Relaxed structures: Cmc21 Ca3Ti2O7(110) on P21/c TaON(100)

1 cell of Ca3Ti2O7(110) on 2 of TaON(100), with [001] along [001]; the film is strained by −0.1% and −4.8% in the plane and +2.1% along its normal. The learned potential PET-MAD placed the film on the substrate, for up to three pairs of terminations. DFT then relaxed up to 6 Å on each side of the interface, with the rest of the substrate held and the rest of the film rigid, and the same atoms of each slab alone.

The interface (24 Ca, 32 N, 88 O, 32 Ta and 16 Ti atoms), relaxed in r2SCAN+rVV10:
192
Lattice="0 5.1739 0 -10.0627 0 0 0 0 56" pbc="T T F"
O -8.894 0.209 7.48
O -3.862 0.209 7.48
O -8.714 2.797 7.479
O -3.683 2.797 7.479
Ta -7.905 1.401 8.622
Ta -2.874 1.401 8.622
Ta -9.705 3.987 8.625
Ta -4.674 3.987 8.625
N -6.296 0.172 9.213
N -1.264 0.172 9.213
N -6.283 2.757 9.215
N -1.252 2.757 9.215
N -8.768 0.059 9.967
N -3.737 0.059 9.967
N -8.843 2.645 9.968
N -3.812 2.645 9.968
Ta -5.309 1.399 10.582
Ta -0.277 1.399 10.582
Ta -7.27 3.986 10.58
Ta -2.238 3.986 10.58
O -6.667 2.288 11.708
O -1.636 2.288 11.708
O -5.911 4.875 11.707
O -0.88 4.875 11.707
O -9.205 1.373 12.36
O -4.174 1.373 12.36
O -8.403 3.96 12.359
O -3.372 3.96 12.359
Ta -7.772 2.242 13.464
Ta -2.74 2.242 13.464
Ta -9.838 4.829 13.464
Ta -4.807 4.829 13.464
N -6.321 0.995 14.195
N -1.29 0.995 14.195
N -6.257 3.582 14.195
N -1.226 3.582 14.195
N -8.773 0.886 14.755
N -3.742 0.886 14.755
N -8.837 3.473 14.755
N -3.805 3.473 14.755
Ta -5.256 2.226 15.486
Ta -0.225 2.226 15.486
Ta -7.322 4.813 15.486
Ta -2.291 4.813 15.486
O -5.895 0.496 16.61
O -0.864 0.496 16.61
O -6.683 3.083 16.61
O -1.652 3.083 16.61
O -9.199 2.208 17.228
O -4.168 2.208 17.228
O -8.411 4.795 17.228
O -3.379 4.795 17.228
Ta -9.838 0.478 18.352
Ta -4.807 0.478 18.352
Ta -7.772 3.065 18.352
Ta -2.74 3.065 18.352
N -6.321 1.818 19.083
N -1.29 1.818 19.083
N -6.257 4.405 19.083
N -1.226 4.405 19.083
N -8.773 1.709 19.642
N -3.742 1.709 19.642
N -8.837 4.296 19.642
N -3.805 4.296 19.642
Ta -7.322 0.463 20.374
Ta -2.291 0.463 20.374
Ta -5.256 3.049 20.374
Ta -0.225 3.049 20.374
O -5.879 1.3 21.485
O -0.873 1.323 21.503
O -6.707 3.9 21.477
O -1.653 3.909 21.495
O -3.387 0.43 22.139
O -8.424 0.452 22.121
O -9.208 3.035 22.112
O -4.166 3.025 22.118
Ta -4.798 1.271 23.243
Ta -7.82 3.916 23.234
Ta -2.731 3.884 23.242
Ta -9.818 1.326 23.255
N -6.365 2.617 23.838
N -6.249 0.005 23.901
N -1.257 2.66 23.95
N -1.22 0.062 23.958
N -3.704 2.54 24.505
N -8.776 2.568 24.558
N -3.795 5.106 24.633
N -8.837 5.166 24.588
Ta -5.312 3.793 25.131
Ta -7.281 1.33 25.232
Ta -2.217 1.3 25.211
Ta -0.289 3.906 25.362
O -5.64 2.072 26.096
O -1.131 2.357 26.435
O -6.521 4.658 26.427
O -1.524 5.029 26.459
O -7.875 1.785 27.047
O -9.258 4.036 27.068
Ca -9.835 0.971 27.697
Ti -7.7 3.514 27.982
Ca -5.851 0.948 28.174
O -3.688 1.887 28.156
O -5.926 3.322 28.542
Ti -4.114 3.269 29.2
O -7.875 5.062 29.151
O -8.323 2.544 29.521
Ca -2.51 0.764 29.707
O -0.319 0.845 29.913
O -2.385 3.603 29.929
O -4.668 5.087 30.024
Ca -0.208 3.45 30.279
Ti -8.536 0.912 30.597
O -4.687 2.497 30.725
Ca -6.741 3.568 31.115
O -6.801 0.975 31.457
Ti -4.838 0.833 31.681
O -9.002 4.613 31.738
O -2.905 0.881 31.975
O -9.193 2.022 32.09
Ca -3.158 3.362 32.207
Ca -0.864 0.786 32.921
O -4.997 4.563 32.857
O -1.126 3.519 33.113
O -5.021 1.969 33.285
Ti -9.247 3.464 33.295
O -7.295 3.419 33.459
Ca -7.38 1 33.81
Ti -5.535 3.464 34.35
O -9.295 4.995 34.492
Ca -3.901 0.776 34.903
O -9.402 2.409 34.913
O -1.663 0.934 35.111
O -3.792 3.55 35.193
Ca -1.544 3.364 35.407
O -6.116 4.988 35.394
O -6.219 2.398 35.809
Ti -9.975 0.879 35.957
Ca -8.117 3.589 36.496
O -8.216 0.829 36.843
Ti -6.262 0.873 37.012
O -0.447 4.575 37.03
O -4.331 0.957 37.199
O -0.552 1.99 37.414
Ca -4.57 3.35 37.398
Ca -2.319 0.772 38.224
O -6.353 4.556 38.188
O -2.571 3.519 38.426
O -6.467 1.969 38.599
Ti -0.629 3.464 38.608
O -8.741 3.419 38.773
Ca -8.826 1 39.124
Ti -6.981 3.464 39.663
O -0.678 4.995 39.806
Ca -5.346 0.776 40.216
O -0.785 2.409 40.226
O -3.109 0.934 40.424
O -5.238 3.55 40.506
Ca -2.99 3.364 40.72
O -7.561 4.988 40.707
O -7.665 2.398 41.122
Ti -1.358 0.879 41.27
Ca -9.563 3.589 41.809
O -9.662 0.829 42.156
Ti -7.707 0.873 42.325
O -1.892 4.575 42.344
O -5.777 0.957 42.513
O -1.998 1.99 42.728
Ca -6.015 3.35 42.711
O -7.812 4.551 43.49
Ca -3.778 0.786 43.572
O -4.037 3.588 43.713
Ti -2.084 3.424 43.928
O -7.862 1.968 43.957
O -0.133 3.407 44.054
Ca -0.222 0.995 44.364
Ti -8.485 3.428 44.984
O -2.095 5.012 45.104
O -2.319 2.391 45.463
Ca -6.877 0.82 45.757
O -4.573 1.013 45.894
Ca -4.497 3.357 45.919
O -6.743 3.591 45.961
O -9.084 5.038 45.962
O -9.183 2.417 46.393
Ti -2.803 0.662 46.58
Ca -1.109 3.378 47.189
O -3.213 4.346 47.474
Ti -9.387 0.662 47.599
O -1.237 1.139 47.604
Ca -7.65 3.336 48.021
O -7.639 1.056 48.051
O -9.567 4.309 48.525

The strained slab of Cmc21 Ca3Ti2O7(110) alone (24 Ca, 56 O and 16 Ti atoms), relaxed in r2SCAN+rVV10:
96
Lattice="0 5.1739 0 -10.0627 0 0 0 0 34.56" pbc="T T F"
O -7.341 1.706 6.566
O -9.279 3.63 7.025
Ca -9.261 0.744 7.057
Ti -7.533 3.236 7.474
O -5.637 3.754 7.491
O -3.687 1.745 7.616
Ca -5.789 0.797 7.985
Ti -4.072 3.242 8.495
O -7.777 4.97 8.711
O -0.137 1.003 9.11
O -7.835 2.422 9.11
Ca -2.388 0.781 9.17
O -2.297 3.581 9.18
Ca -10.052 3.419 9.304
O -4.536 4.943 9.657
O -4.787 2.397 9.968
Ti -8.473 0.838 10.111
Ca -6.656 3.582 10.717
O -6.746 0.801 11.029
O -9.106 4.553 11.13
Ti -4.787 0.834 11.18
O -2.839 1.005 11.393
Ca -3.099 3.392 11.501
O -9.121 1.966 11.592
Ca -0.848 0.809 12.418
O -4.869 4.557 12.37
O -1.127 3.522 12.58
O -5.023 1.973 12.752
Ti -9.248 3.468 12.762
O -7.297 3.422 12.926
Ca -7.382 1.004 13.277
Ti -5.537 3.468 13.817
O -9.297 4.999 13.959
Ca -3.903 0.78 14.37
O -9.404 2.413 14.38
O -1.665 0.938 14.578
O -3.794 3.554 14.66
Ca -1.546 3.368 14.874
O -6.117 4.992 14.861
O -6.221 2.402 15.276
Ti -9.976 0.883 15.424
Ca -8.119 3.592 15.963
O -8.218 0.833 16.31
Ti -6.263 0.877 16.479
O -0.448 4.579 16.497
O -4.333 0.961 16.666
O -0.554 1.994 16.882
Ca -4.572 3.354 16.865
Ca -2.321 0.776 17.691
O -6.354 4.559 17.655
O -2.573 3.522 17.893
O -6.468 1.973 18.066
Ti -0.631 3.468 18.076
O -8.742 3.422 18.24
Ca -8.827 1.004 18.591
Ti -6.982 3.468 19.13
O -0.679 4.999 19.273
Ca -5.348 0.78 19.683
O -0.786 2.413 19.693
O -3.111 0.938 19.891
O -5.24 3.554 19.973
Ca -2.992 3.368 20.187
O -7.563 4.992 20.174
O -7.666 2.402 20.589
Ti -1.359 0.883 20.737
Ca -9.565 3.592 21.276
O -9.663 0.833 21.623
Ti -7.709 0.877 21.792
O -1.894 4.579 21.811
O -5.779 0.961 21.98
O -1.999 1.994 22.195
Ca -6.017 3.354 22.178
Ca -3.78 0.79 23.039
O -7.813 4.555 22.957
O -4.038 3.592 23.18
O -7.864 1.972 23.424
Ti -2.086 3.428 23.395
O -0.134 3.411 23.521
Ca -0.223 0.999 23.831
Ti -8.486 3.432 24.451
O -2.097 5.016 24.571
O -2.321 2.395 24.93
Ca -6.878 0.824 25.224
O -4.575 1.017 25.361
Ca -4.499 3.361 25.386
O -6.745 3.594 25.428
O -9.086 5.042 25.429
O -9.185 2.421 25.86
Ti -2.805 0.666 26.047
Ca -1.111 3.382 26.656
O -3.214 4.35 26.941
Ti -9.389 0.666 27.066
O -1.238 1.142 27.071
O -7.641 1.06 27.518
Ca -7.652 3.34 27.488
O -9.569 4.313 27.993
